Relaxed structures from a DFT study of interstitial F at the 1/2⟨110⟩ edge dislocation in Al (Fm-3m)

They can include metastable forms and reference structures, such as a clean host or a free molecule. Learned potentials proposed many of the starting structures, and made any amorphous part.

The defect in the dipole's cell (Al744F), relaxed in PBEsol with the first 504 atoms held:
745
Lattice="44.2214 0 0 0.0733 27.8419 2.4589 0 0 9.8355" pbc="T T T"
Al 5.705 1.381 0.748
Al 17.616 1.38 0.744
Al 8.663 1.494 0.717
Al 11.652 1.538 0.703
Al 14.649 1.497 0.713
Al 23.516 1.069 0.798
Al 44.054 1.094 0.795
Al 2.763 1.239 0.775
Al 20.571 1.227 0.774
Al 29.549 7.71 0.784
Al 32.38 7.662 0.786
Al 35.214 7.672 0.785
Al 38.047 7.735 0.78
Al 26.724 7.805 0.781
Al 40.875 7.838 0.775
Al 23.913 7.932 0.781
Al 43.688 7.966 0.775
Al 2.254 8.104 0.787
Al 21.132 8.079 0.795
Al 18.395 8.247 0.841
Al 4.997 8.258 0.827
Al 7.69 8.405 0.917
Al 15.707 8.394 0.939
Al 10.361 8.413 1.019
Al 13.035 8.398 1.031
Al 7.086 3.719 1.524
Al 16.238 3.718 1.517
Al 10.112 3.793 1.476
Al 13.195 3.79 1.47
Al 27.994 3.139 1.628
Al 39.597 3.172 1.621
Al 25.085 3.265 1.61
Al 42.499 3.298 1.605
Al 1.188 3.435 1.587
Al 22.164 3.411 1.589
Al 4.118 3.578 1.564
Al 19.221 3.568 1.561
Al 30.992 10.008 1.591
Al 36.602 10.023 1.591
Al 28.193 10.083 1.593
Al 39.405 10.11 1.591
Al 25.406 10.202 1.598
Al 42.198 10.234 1.595
Al 0.751 10.38 1.605
Al 22.637 10.352 1.61
Al 3.505 10.539 1.625
Al 19.889 10.521 1.634
Al 22.864 17.443 1.628
Al 0.529 17.454 1.637
Al 3.306 17.599 1.646
Al 20.097 17.596 1.641
Al 6.101 17.719 1.649
Al 17.312 17.719 1.646
Al 8.904 17.8 1.65
Al 11.71 17.828 1.65
Al 14.514 17.8 1.649
Al 6.241 10.697 1.658
Al 17.155 10.689 1.668
Al 8.977 10.79 1.696
Al 11.7 10.8 1.716
Al 14.421 10.78 1.704
Al 11.655 6.036 2.095
Al 8.524 6.027 2.199
Al 14.783 6.018 2.173
Al 5.454 5.922 2.335
Al 17.883 5.912 2.322
Al 32.364 5.342 2.441
Al 29.497 5.393 2.436
Al 35.23 5.352 2.439
Al 38.097 5.42 2.431
Al 26.625 5.492 2.425
Al 40.967 5.527 2.42
Al 23.745 5.62 2.411
Al 43.842 5.652 2.407
Al 2.512 5.784 2.388
Al 20.845 5.761 2.386
Al 24.095 12.63 2.425
Al 43.51 12.657 2.426
Al 2.047 12.819 2.445
Al 21.346 12.799 2.448
Al 1.468 26.739 2.443
Al 22.008 26.727 2.445
Al 4.394 26.88 2.424
Al 19.069 26.879 2.423
Al 7.321 27.003 2.404
Al 16.133 27.007 2.401
Al 4.802 12.976 2.467
Al 18.598 12.964 2.473
Al 7.563 13.094 2.491
Al 10.326 13.146 2.512
Al 13.083 13.143 2.515
Al 15.841 13.085 2.497
Al 1.818 19.867 2.466
Al 21.592 19.866 2.459
Al 4.633 19.992 2.464
Al 18.784 19.995 2.46
Al 7.463 20.091 2.46
Al 10.297 20.148 2.455
Al 13.13 20.15 2.454
Al 15.961 20.096 2.456
Al 22.045 1.147 3.245
Al 1.297 1.166 3.244
Al 4.233 1.311 3.221
Al 19.095 1.305 3.219
Al 7.181 1.444 3.191
Al 16.135 1.446 3.186
Al 10.153 1.526 3.166
Al 13.155 1.528 3.164
Al 30.964 7.679 3.245
Al 33.797 7.66 3.245
Al 36.631 7.697 3.241
Al 28.135 7.753 3.241
Al 39.463 7.782 3.236
Al 25.316 7.866 3.239
Al 42.284 7.9 3.233
Al 0.865 8.034 3.237
Al 22.517 8.003 3.244
Al 24.986 0.992 3.268
Al 42.591 1.023 3.263
Al 3.632 8.179 3.261
Al 19.757 8.16 3.271
Al 6.349 8.34 3.325
Al 17.047 8.333 3.343
Al 0.611 15.098 3.266
Al 22.78 15.08 3.26
Al 20.027 15.244 3.281
Al 3.373 15.255 3.282
Al 6.145 15.385 3.292
Al 17.263 15.379 3.293
Al 8.927 15.467 3.3
Al 11.709 15.494 3.305
Al 14.488 15.464 3.302
Al 3.112 22.243 3.283
Al 20.329 22.245 3.282
Al 5.983 22.359 3.272
Al 8.851 22.444 3.263
Al 14.583 22.448 3.261
Al 17.453 22.364 3.269
Al 11.717 22.477 3.258
Al 9.027 8.428 3.433
Al 11.697 8.394 3.499
Al 14.37 8.41 3.452
Al 11.652 3.796 3.923
Al 2.65 3.506 4.036
Al 20.697 3.488 4.035
Al 17.735 3.647 4
Al 5.596 3.651 4.005
Al 8.59 3.769 3.958
Al 14.726 3.768 3.95
Al 38.005 10.061 4.05
Al 26.541 3.199 4.078
Al 41.047 3.233 4.072
Al 23.627 3.337 4.059
Al 43.952 3.366 4.055
Al 29.592 10.04 4.051
Al 26.798 10.138 4.054
Al 40.803 10.168 4.051
Al 24.019 10.274 4.062
Al 43.587 10.305 4.057
Al 21.261 10.434 4.079
Al 2.13 10.458 4.072
Al 4.874 10.62 4.099
Al 18.521 10.609 4.109
Al 15.787 10.747 4.146
Al 7.609 10.757 4.136
Al 1.915 17.529 4.102
Al 21.483 17.522 4.095
Al 4.702 17.663 4.107
Al 18.706 17.662 4.103
Al 7.502 17.765 4.108
Al 10.307 17.821 4.109
Al 13.113 17.821 4.108
Al 15.914 17.766 4.107
Al 1.567 24.467 4.101
Al 21.895 24.46 4.102
Al 4.472 24.598 4.084
Al 18.979 24.6 4.082
Al 7.372 24.71 4.068
Al 16.072 24.715 4.065
Al 10.271 24.779 4.057
Al 13.17 24.782 4.056
Al 10.341 10.801 4.169
Al 13.059 10.794 4.173
Al 10.096 6.039 4.586
Al 13.213 6.032 4.57
Al 6.968 5.985 4.738
Al 16.353 5.978 4.715
Al 19.376 5.836 4.822
Al 3.973 5.853 4.828
Al 11.724 27.094 4.846
Al 33.797 5.339 4.899
Al 28.062 5.438 4.89
Al 30.931 5.361 4.898
Al 36.663 5.38 4.894
Al 39.532 5.47 4.885
Al 25.187 5.554 4.878
Al 42.403 5.588 4.873
Al 1.063 5.718 4.858
Al 22.299 5.689 4.859
Al 25.473 12.552 4.875
Al 42.129 12.58 4.878
Al 0.669 12.738 4.894
Al 22.72 12.714 4.894
Al 3.424 12.899 4.914
Al 19.973 12.884 4.919
Al 6.181 13.042 4.938
Al 17.221 13.032 4.944
Al 3.223 19.931 4.925
Al 20.191 19.933 4.919
Al 6.047 20.046 4.921
Al 17.374 20.05 4.917
Al 8.88 20.126 4.916
Al 14.546 20.129 4.914
Al 11.713 20.156 4.913
Al 23.481 26.648 4.915
Al 44.226 26.667 4.911
Al 2.931 26.811 4.892
Al 20.538 26.804 4.893
Al 5.857 26.946 4.872
Al 17.601 26.947 4.871
Al 8.787 27.05 4.854
Al 14.664 27.054 4.852
Al 8.945 13.128 4.961
Al 14.462 13.121 4.967
Al 11.705 13.151 4.976
Al 8.663 1.494 5.635
Al 11.652 1.538 5.621
Al 14.649 1.497 5.631
Al 23.516 1.069 5.716
Al 44.054 1.094 5.713
Al 2.763 1.239 5.692
Al 20.571 1.227 5.692
Al 5.705 1.381 5.666
Al 17.616 1.38 5.662
Al 29.549 7.71 5.702
Al 32.38 7.662 5.704
Al 35.214 7.672 5.702
Al 38.047 7.735 5.698
Al 26.724 7.805 5.698
Al 40.875 7.838 5.693
Al 23.913 7.932 5.698
Al 43.688 7.966 5.693
Al 2.254 8.104 5.704
Al 21.132 8.079 5.712
Al 4.997 8.258 5.745
Al 24.154 14.994 5.707
Al 43.454 15.017 5.716
Al 1.99 15.178 5.734
Al 21.405 15.164 5.73
Al 4.758 15.325 5.746
Al 18.647 15.317 5.747
Al 1.674 22.179 5.749
Al 21.772 22.178 5.749
Al 4.548 22.304 5.736
Al 18.89 22.308 5.734
Al 7.418 22.407 5.726
Al 16.018 22.412 5.723
Al 10.284 22.468 5.719
Al 13.15 22.47 5.718
Al 18.395 8.247 5.759
Al 7.69 8.405 5.835
Al 7.536 15.433 5.756
Al 15.876 15.428 5.757
Al 10.318 15.488 5.762
Al 13.099 15.486 5.763
Al 10.361 8.413 5.937
Al 13.035 8.397 5.948
Al 15.707 8.394 5.856
Al 7.086 3.719 6.442
Al 16.238 3.718 6.435
Al 10.112 3.792 6.393
Al 13.195 3.789 6.388
Al 27.994 3.139 6.546
Al 39.597 3.172 6.539
Al 25.085 3.265 6.528
Al 42.499 3.298 6.522
Al 1.188 3.435 6.505
Al 22.164 3.411 6.507
Al 4.118 3.578 6.481
Al 19.221 3.568 6.479
Al 30.992 10.008 6.509
Al 36.602 10.023 6.508
Al 28.193 10.083 6.511
Al 39.405 10.11 6.509
Al 25.406 10.202 6.516
Al 42.198 10.234 6.512
Al 0.751 10.38 6.522
Al 22.637 10.352 6.528
Al 3.505 10.539 6.543
Al 22.864 17.443 6.545
Al 20.435 24.532 6.55
Al 5.922 24.658 6.534
Al 17.525 24.662 6.532
Al 8.822 24.752 6.52
Al 11.72 24.79 6.514
Al 14.621 24.756 6.518
Al 19.889 10.521 6.552
Al 6.241 10.697 6.576
Al 17.155 10.689 6.586
Al 8.977 10.79 6.614
Al 11.7 10.8 6.634
Al 14.421 10.78 6.622
Al 0.529 17.454 6.555
Al 3.306 17.599 6.564
Al 20.097 17.596 6.559
Al 6.101 17.719 6.567
Al 17.312 17.719 6.564
Al 8.904 17.8 6.567
Al 11.71 17.828 6.567
Al 14.514 17.8 6.566
Al 3.02 24.534 6.551
Al 11.655 6.036 7.013
Al 8.525 6.027 7.116
Al 14.782 6.018 7.09
Al 17.883 5.912 7.24
Al 38.097 5.42 7.349
Al 26.625 5.492 7.343
Al 40.967 5.527 7.338
Al 23.745 5.62 7.328
Al 43.842 5.652 7.325
Al 2.512 5.784 7.306
Al 20.845 5.761 7.304
Al 5.454 5.922 7.253
Al 24.095 12.63 7.343
Al 43.51 12.657 7.344
Al 4.394 26.88 7.342
Al 19.069 26.879 7.341
Al 7.321 27.003 7.321
Al 16.133 27.007 7.319
Al 10.255 27.081 7.307
Al 13.195 27.084 7.307
Al 32.364 5.342 7.358
Al 29.497 5.393 7.354
Al 35.23 5.352 7.356
Al 2.047 12.819 7.362
Al 21.346 12.799 7.365
Al 4.802 12.976 7.385
Al 18.598 12.964 7.391
Al 7.563 13.094 7.408
Al 10.326 13.146 7.43
Al 13.083 13.143 7.433
Al 15.841 13.085 7.415
Al 1.818 19.867 7.383
Al 21.592 19.866 7.376
Al 4.633 19.992 7.382
Al 18.784 19.995 7.377
Al 7.463 20.091 7.377
Al 10.297 20.148 7.373
Al 13.13 20.15 7.372
Al 15.961 20.096 7.374
Al 1.468 26.739 7.361
Al 22.008 26.727 7.363
Al 4.233 1.311 8.139
Al 19.095 1.305 8.136
Al 7.181 1.444 8.108
Al 16.135 1.446 8.104
Al 10.153 1.526 8.083
Al 13.154 1.528 8.081
Al 24.986 0.992 8.185
Al 42.591 1.023 8.18
Al 22.045 1.147 8.163
Al 1.297 1.166 8.161
Al 30.964 7.68 8.162
Al 33.797 7.66 8.162
Al 36.631 7.697 8.159
Al 28.135 7.753 8.158
Al 39.463 7.782 8.153
Al 25.316 7.866 8.156
Al 42.284 7.9 8.15
Al 0.865 8.034 8.155
Al 22.518 8.003 8.161
Al 3.632 8.179 8.178
Al 19.757 8.159 8.188
Al 6.349 8.34 8.242
Al 0.611 15.098 8.184
Al 22.78 15.08 8.178
Al 20.027 15.244 8.198
Al 3.373 15.255 8.199
Al 6.145 15.385 8.21
Al 17.263 15.379 8.211
Al 8.927 15.467 8.218
Al 11.709 15.494 8.223
Al 14.488 15.464 8.22
Al 3.112 22.243 8.201
Al 20.329 22.245 8.2
Al 5.983 22.359 8.19
Al 8.851 22.444 8.18
Al 14.583 22.448 8.178
Al 17.453 22.364 8.187
Al 11.717 22.477 8.176
Al 17.047 8.334 8.26
Al 9.026 8.428 8.35
Al 11.697 8.394 8.416
Al 14.37 8.41 8.369
Al 11.652 3.796 8.841
Al 17.735 3.647 8.917
Al 5.597 3.651 8.922
Al 8.59 3.769 8.875
Al 14.726 3.768 8.867
Al 26.541 3.199 8.996
Al 41.047 3.233 8.989
Al 23.627 3.337 8.976
Al 43.952 3.366 8.972
Al 2.649 3.506 8.953
Al 20.697 3.488 8.953
Al 29.592 10.04 8.968
Al 26.798 10.138 8.971
Al 38.005 10.061 8.967
Al 40.803 10.168 8.969
Al 24.019 10.274 8.979
Al 43.587 10.305 8.975
Al 21.261 10.434 8.996
Al 2.13 10.458 8.99
Al 4.874 10.62 9.017
Al 18.522 10.609 9.026
Al 1.915 17.529 9.019
Al 21.483 17.522 9.012
Al 4.702 17.663 9.024
Al 18.706 17.662 9.021
Al 7.502 17.765 9.025
Al 10.307 17.821 9.026
Al 13.113 17.821 9.025
Al 15.914 17.766 9.024
Al 1.567 24.467 9.018
Al 21.895 24.46 9.019
Al 4.472 24.598 9.001
Al 18.979 24.6 8.999
Al 7.372 24.71 8.985
Al 16.072 24.715 8.983
Al 10.271 24.779 8.975
Al 13.17 24.782 8.974
Al 15.787 10.747 9.063
Al 7.609 10.757 9.053
Al 10.341 10.801 9.086
Al 13.059 10.794 9.09
Al 10.095 6.039 9.503
Al 13.213 6.032 9.488
Al 16.352 5.978 9.631
Al 19.376 5.836 9.739
Al 3.973 5.853 9.745
Al 6.968 5.985 9.654
Al 33.797 5.339 9.816
Al 28.062 5.438 9.807
Al 30.931 5.361 9.815
Al 36.663 5.38 9.811
Al 39.532 5.47 9.802
Al 25.187 5.554 9.795
Al 42.403 5.588 9.79
Al 1.063 5.718 9.775
Al 22.299 5.689 9.777
Al 25.473 12.552 9.792
Al 42.129 12.58 9.795
Al 0.669 12.738 9.811
Al 22.72 12.714 9.812
Al 3.424 12.899 9.832
Al 19.973 12.884 9.837
Al 3.223 19.932 9.842
Al 20.191 19.933 9.836
Al 6.047 20.046 9.838
Al 17.374 20.05 9.834
Al 8.88 20.126 9.833
Al 14.546 20.129 9.831
Al 11.713 20.156 9.83
Al 23.481 26.648 9.833
Al 44.226 26.667 9.828
Al 2.931 26.811 9.81
Al 20.538 26.804 9.81
Al 5.857 26.946 9.79
Al 17.601 26.948 9.788
Al 8.787 27.05 9.771
Al 11.724 27.094 9.764
Al 14.664 27.054 9.77
Al 6.181 13.042 9.855
Al 17.221 13.032 9.861
Al 8.945 13.128 9.878
Al 14.462 13.122 9.884
Al 11.705 13.151 9.893
Al 24.154 14.994 10.624
Al 43.454 15.017 10.633
Al 21.405 15.164 10.648
Al 7.418 22.407 10.643
Al 16.018 22.412 10.64
Al 10.284 22.468 10.636
Al 13.15 22.47 10.635
Al 1.99 15.178 10.651
Al 4.758 15.325 10.664
Al 18.647 15.317 10.664
Al 7.536 15.433 10.673
Al 15.876 15.428 10.674
Al 10.318 15.488 10.68
Al 13.099 15.486 10.681
Al 1.674 22.179 10.666
Al 21.772 22.178 10.667
Al 4.548 22.304 10.654
Al 18.89 22.308 10.651
Al 17.525 24.662 11.449
Al 8.822 24.751 11.437
Al 11.72 24.79 11.431
Al 14.621 24.756 11.435
Al 3.02 24.534 11.468
Al 20.435 24.532 11.468
Al 5.922 24.658 11.452
Al 10.255 27.081 12.225
Al 13.195 27.084 12.224
Al 32.335 0.693 0.823
Al 35.253 0.706 0.82
Al 29.39 0.8 0.82
Al 38.195 0.827 0.812
Al 26.449 0.931 0.812
Al 41.13 0.962 0.805
Al 30.905 3.044 1.629
Al 33.796 3.015 1.631
Al 36.689 3.064 1.624
Al 33.797 9.979 1.594
Al 33.802 16.935 1.581
Al 31.075 16.988 1.585
Al 36.536 16.997 1.594
Al 28.345 17.118 1.601
Al 39.263 17.145 1.612
Al 25.612 17.278 1.616
Al 41.998 17.301 1.626
Al 32.469 19.339 2.336
Al 35.132 19.317 2.344
Al 32.404 12.308 2.413
Al 35.19 12.315 2.414
Al 29.62 12.37 2.41
Al 37.975 12.388 2.412
Al 26.852 12.484 2.413
Al 40.749 12.51 2.416
Al 29.809 19.397 2.39
Al 37.796 19.429 2.411
Al 27.117 19.562 2.43
Al 40.5 19.588 2.442
Al 24.374 19.713 2.454
Al 43.253 19.727 2.462
Al 33.869 26.181 2.494
Al 30.854 26.304 2.483
Al 36.868 26.323 2.472
Al 27.883 26.442 2.475
Al 39.835 26.47 2.466
Al 24.938 26.58 2.464
Al 42.771 26.605 2.458
Al 33.8 14.626 3.223
Al 31.035 14.664 3.223
Al 36.565 14.675 3.229
Al 28.275 14.768 3.229
Al 39.327 14.79 3.237
Al 25.527 14.916 3.243
Al 30.87 0.733 3.276
Al 33.793 0.686 3.278
Al 36.718 0.757 3.271
Al 27.918 0.866 3.277
Al 39.665 0.896 3.269
Al 42.079 14.939 3.252
Al 28.971 21.834 3.332
Al 38.732 21.86 3.311
Al 26.066 21.968 3.311
Al 41.614 21.987 3.301
Al 0.256 22.113 3.291
Al 23.19 22.104 3.294
Al 35.784 21.713 3.538
Al 32.022 21.717 3.67
Al 32.444 16.972 4.035
Al 35.165 16.975 4.042
Al 32.353 3.018 4.089
Al 35.239 3.028 4.086
Al 29.454 3.087 4.086
Al 38.139 3.114 4.079
Al 32.394 9.984 4.054
Al 35.202 9.992 4.054
Al 29.709 17.046 4.052
Al 37.898 17.069 4.061
Al 26.981 17.201 4.067
Al 40.628 17.225 4.077
Al 24.241 17.36 4.082
Al 43.373 17.378 4.091
Al 37.023 24.075 4.14
Al 27.725 24.183 4.132
Al 39.976 24.21 4.121
Al 24.797 24.317 4.116
Al 42.894 24.337 4.111
Al 33.895 23.821 4.16
Al 30.679 24.048 4.152
Al 31.144 19.326 4.828
Al 36.46 19.344 4.847
Al 33.801 19.39 4.769
Al 31.011 12.332 4.868
Al 33.797 12.3 4.871
Al 36.584 12.344 4.87
Al 28.234 12.421 4.87
Al 39.364 12.443 4.872
Al 28.472 19.49 4.874
Al 39.143 19.514 4.887
Al 25.754 19.641 4.905
Al 41.869 19.66 4.914
Al 0.422 19.795 4.923
Al 22.988 19.786 4.915
Al 32.376 26.208 4.934
Al 35.357 26.232 4.935
Al 29.357 26.378 4.945
Al 38.365 26.405 4.932
Al 26.409 26.513 4.927
Al 41.306 26.54 4.918
Al 32.334 0.697 5.739
Al 35.252 0.709 5.734
Al 29.394 0.799 5.734
Al 38.193 0.826 5.728
Al 26.448 0.933 5.732
Al 41.13 0.963 5.725
Al 32.415 14.635 5.676
Al 35.185 14.639 5.68
Al 29.652 14.706 5.683
Al 37.949 14.723 5.69
Al 26.9 14.839 5.694
Al 40.703 14.862 5.703
Al 30.331 21.76 5.825
Al 37.34 21.783 5.798
Al 27.491 21.908 5.785
Al 40.185 21.928 5.769
Al 24.619 22.035 5.759
Al 43.051 22.049 5.755
Al 33.865 21.713 6.184
Al 30.905 3.045 6.548
Al 36.688 3.065 6.543
Al 33.797 9.977 6.512
Al 31.073 16.985 6.509
Al 33.804 16.95 6.479
Al 36.535 16.998 6.517
Al 28.347 17.124 6.518
Al 39.262 17.146 6.529
Al 25.613 17.28 6.534
Al 41.998 17.3 6.545
Al 33.796 3.011 6.551
Al 32.231 23.935 6.584
Al 35.486 23.954 6.585
Al 29.191 24.126 6.618
Al 38.512 24.148 6.599
Al 26.249 24.255 6.583
Al 41.444 24.276 6.574
Al 0.124 24.403 6.567
Al 23.342 24.39 6.57
Al 32.491 19.302 7.245
Al 32.402 12.306 7.328
Al 35.192 12.312 7.329
Al 29.619 12.369 7.327
Al 37.977 12.386 7.329
Al 26.851 12.483 7.331
Al 40.75 12.508 7.333
Al 35.121 19.307 7.257
Al 29.817 19.403 7.31
Al 37.797 19.43 7.323
Al 27.119 19.565 7.352
Al 40.503 19.587 7.363
Al 24.373 19.712 7.37
Al 43.255 19.726 7.378
Al 33.863 26.205 7.381
Al 30.868 26.293 7.399
Al 36.86 26.317 7.391
Al 27.875 26.45 7.397
Al 39.84 26.476 7.386
Al 24.938 26.583 7.382
Al 42.77 26.606 7.376
Al 33.8 14.617 8.132
Al 31.031 14.659 8.138
Al 36.569 14.668 8.143
Al 28.273 14.767 8.148
Al 30.865 0.741 8.198
Al 33.794 0.685 8.207
Al 36.722 0.761 8.192
Al 27.921 0.864 8.193
Al 39.663 0.895 8.186
Al 39.329 14.788 8.156
Al 25.526 14.916 8.16
Al 42.079 14.939 8.17
Al 31.745 21.704 8.207
Al 35.949 21.709 8.196
Al 26.049 21.968 8.231
Al 41.626 21.988 8.221
Al 0.258 22.114 8.211
Al 23.189 22.104 8.214
Al 28.916 21.835 8.281
Al 38.776 21.859 8.251
Al 32.352 3.018 9.008
Al 35.242 3.029 9.005
Al 29.453 3.089 9.004
Al 38.139 3.115 8.998
Al 32.394 9.983 8.97
Al 35.201 9.991 8.97
Al 32.441 16.94 8.953
Al 35.168 16.943 8.959
Al 29.71 17.043 8.968
Al 37.899 17.064 8.977
Al 26.982 17.199 8.984
Al 40.628 17.223 8.995
Al 24.241 17.359 8.999
Al 43.373 17.376 9.009
Al 33.864 23.946 9.013
Al 39.978 24.214 9.044
Al 24.797 24.318 9.035
Al 42.895 24.338 9.029
Al 30.725 24.048 9.088
Al 36.995 24.066 9.07
Al 27.723 24.189 9.055
Al 31.146 19.324 9.736
Al 33.805 19.294 9.716
Al 31.01 12.329 9.785
Al 33.797 12.299 9.786
Al 36.585 12.341 9.786
Al 28.234 12.421 9.788
Al 39.364 12.443 9.79
Al 36.467 19.333 9.754
Al 28.473 19.48 9.79
Al 39.142 19.511 9.807
Al 25.75 19.638 9.82
Al 41.873 19.658 9.831
Al 0.422 19.796 9.841
Al 22.989 19.787 9.835
F 33.825 21.225 9.786
Al 38.356 26.402 9.847
Al 26.408 26.513 9.849
Al 41.306 26.54 9.84
Al 32.371 26.239 9.859
Al 35.359 26.252 9.851
Al 29.364 26.377 9.857
Al 32.416 14.626 10.598
Al 35.184 14.632 10.601
Al 29.653 14.708 10.601
Al 37.948 14.724 10.608
Al 26.9 14.838 10.612
Al 40.703 14.862 10.622
Al 27.525 21.901 10.707
Al 40.161 21.926 10.691
Al 24.631 22.036 10.681
Al 43.042 22.05 10.676
Al 30.532 21.762 10.811
Al 37.206 21.778 10.753
Al 33.841 21.802 11.531
Al 32.226 23.974 11.541
Al 35.493 23.975 11.509
Al 29.21 24.107 11.512
Al 38.497 24.135 11.501
Al 26.259 24.249 11.502
Al 41.436 24.272 11.494
Al 0.123 24.402 11.483
Al 23.342 24.389 11.486
